Relaxed point defects in Lu2Si2O7 (C2/m)

Each is one defect in a periodic cell, named by the atoms that it adds and removes. Nearby atoms may have rearranged, and its site needn't be the most stable one. Unless it was free, the lattice is the bulk crystal's, which may come from another functional.

One interstitial He atom (HeLu4O14Si4), relaxed in r2SCAN with the lattice free:
23
Lattice="6.779 -0.0006 -0.0188 2.3951 4.4636 4.6118 4.7911 0 9.2232" pbc="T T T"
O 3.907 0.037 1.303
He 6.288 2.208 2.28
O 1.893 0.036 3.282
O 4.484 1.292 3.622
O 7.921 3.185 3.648
Lu 2.456 1.703 4.628
Lu 5.839 2.76 4.622
O 7.24 1.381 5.618
O 3.858 3.082 5.634
Si 6.855 0.039 6.469
Si 3.476 4.421 6.489
O 5.295 0.19 6.904
O 8.685 4.274 6.895
Si 10.515 0.039 7.321
Si 7.115 4.421 7.321
O 10.131 1.381 8.172
O 6.732 3.082 8.174
Lu 8.134 1.702 9.18
Lu 11.53 2.759 9.17
O 9.447 3.186 10.141
O 6.108 1.291 10.186
O 12.085 4.413 10.532
O 10.075 4.413 12.481
